Relaxed structures: In0.1875Al0.8125As0.8125Sb0.1875/In0.25Al0.25Ga0.5P0.5625Sb0.4375 on InP(001)

Each layer is strained to the substrate's lattice, and an alloy is one quasirandom cell.

Bulk In0.25Al0.25Ga0.5P0.5625Sb0.4375, strained in its (001) plane (4 Al, 8 Ga, 4 In, 9 P and 7 Sb atoms), relaxed in r2SCAN+rVV10:
32
Lattice="8.3226 0 0 0 8.3226 0 0 0 11.5773" pbc="T T T"
Ga 4.357 0.019 0.627
Ga 8.101 0.152 0.782
In 4.214 4.136 0.752
Al 8.269 4.009 0.928
Sb 2.125 0.099 2.054
P 2.047 4.026 2.126
P 6.162 0.029 2.174
P 6.274 4.144 2.25
Ga 6.118 2.08 3.487
Ga 6.14 6.254 3.472
Ga 2.244 2.205 3.621
In 2.202 6.099 3.598
P 4.242 2.14 4.948
Sb 8.284 2.129 4.985
P 4.327 6.207 5.023
Sb 8.188 6.199 5.072
Ga 4.248 0.05 6.207
Al 4.359 4.135 6.362
Ga 8.282 0.026 6.479
Al 8.084 4.138 6.684
Sb 2.165 0.037 7.79
Sb 2.137 4.133 7.831
Sb 6.189 0.031 7.987
P 6.126 4.115 8.035
Al 6.099 6.093 9.396
Ga 6.204 2.196 9.51
In 2.235 6.269 9.544
In 2.06 2.065 9.661
P 4.3 2.017 10.908
P 4.328 6.298 10.942
P 8.143 2.132 10.997
Sb 8.205 6.208 11.003

A superlattice of the two layers (24 Al, 19 As, 13 Ga, 11 In, 14 P and 15 Sb atoms), relaxed in r2SCAN:
96
Lattice="8.3226 0 0 0 8.3226 0 0 0 34.7051" pbc="T T T"
Al 4.109 8.308 0.469
Al 4.204 4.192 0.612
In 0.136 0.043 0.884
In 8.27 4.122 0.941
Sb 6.068 0.008 2.22
As 2.268 4.19 2.174
As 2.352 8.304 2.217
As 6.04 4.182 2.301
Al 2.29 2.108 3.521
Al 2.191 6.223 3.61
Al 6.044 2.171 3.694
Al 6.175 6.182 3.743
Sb 0.05 2.019 4.928
As 0.057 6.292 4.941
As 4.106 2.117 5.179
As 4.134 6.21 5.152
Al 0.124 8.218 6.482
Al 4.064 8.313 6.472
In 0.024 4.23 6.591
Al 4.14 4.173 6.572
As 2.203 4.169 8.048
As 6.126 4.171 8.04
As 2.108 8.302 7.97
Sb 6.239 8.307 7.955
Al 2.128 2.082 9.36
Al 2.136 6.231 9.373
Al 6.192 2.161 9.464
Al 6.18 6.156 9.48
As 0.035 2.13 10.656
As 0.034 6.187 10.654
As 4.118 2.092 10.884
As 4.113 6.222 10.871
In 0.095 8.318 12.154
Al 4.071 8.298 12.228
In 0.056 4.16 12.311
Al 4.114 4.181 12.301
As 6.141 4.198 13.724
As 2.159 8.293 13.771
Sb 6.191 8.292 13.756
As 2.191 4.173 13.851
Al 2.177 2.043 15.135
Al 6.153 2.2 15.127
Al 2.088 6.26 15.222
Al 6.255 6.127 15.255
As 4.184 2.014 16.535
Sb 8.305 2.116 16.637
As 4.171 6.299 16.555
As 0.003 6.185 16.67
Ga 4.283 -0.001 17.944
In 4.147 4.15 18.051
Ga 8.159 8.238 18.077
Al 0.006 4.235 18.232
Sb 2.117 0.057 19.438
P 6.164 8.3 19.419
P 2.046 4.097 19.502
P 6.269 4.189 19.49
Ga 6.146 2.082 20.72
Ga 6.115 6.25 20.774
Ga 2.211 2.219 20.928
In 2.24 6.11 21.02
P 4.257 2.144 22.21
Sb 8.263 2.139 22.291
P 4.365 6.212 22.395
Sb 8.166 6.202 22.385
Ga 4.267 0.075 23.53
Al 4.37 4.12 23.677
Ga 8.275 0.032 23.783
Al 8.072 4.144 23.994
Sb 2.161 0.047 25.098
Sb 2.13 4.13 25.138
Sb 6.2 0.042 25.312
P 6.128 4.11 25.354
Al 6.099 6.093 26.703
Ga 6.204 2.2 26.832
In 2.222 6.27 26.854
In 2.042 2.069 26.979
P 4.297 2.022 28.213
P 4.328 6.299 28.241
P 8.124 2.136 28.33
Sb 8.188 6.206 28.333
Ga 4.36 0.022 29.5
In 4.226 4.14 29.632
Ga 8.07 0.157 29.692
Al 8.241 4.005 29.845
Sb 2.129 0.109 30.897
P 2.052 4.019 30.981
P 6.126 0.036 31.101
P 6.245 4.139 31.197
In 2.186 6.105 32.41
Ga 6.101 6.26 32.42
Ga 6.063 2.077 32.464
Ga 2.269 2.202 32.468
Sb 0.014 2.096 33.803
P 4.16 2.129 33.947
P 4.237 6.209 33.934
Sb 8.224 6.234 33.913
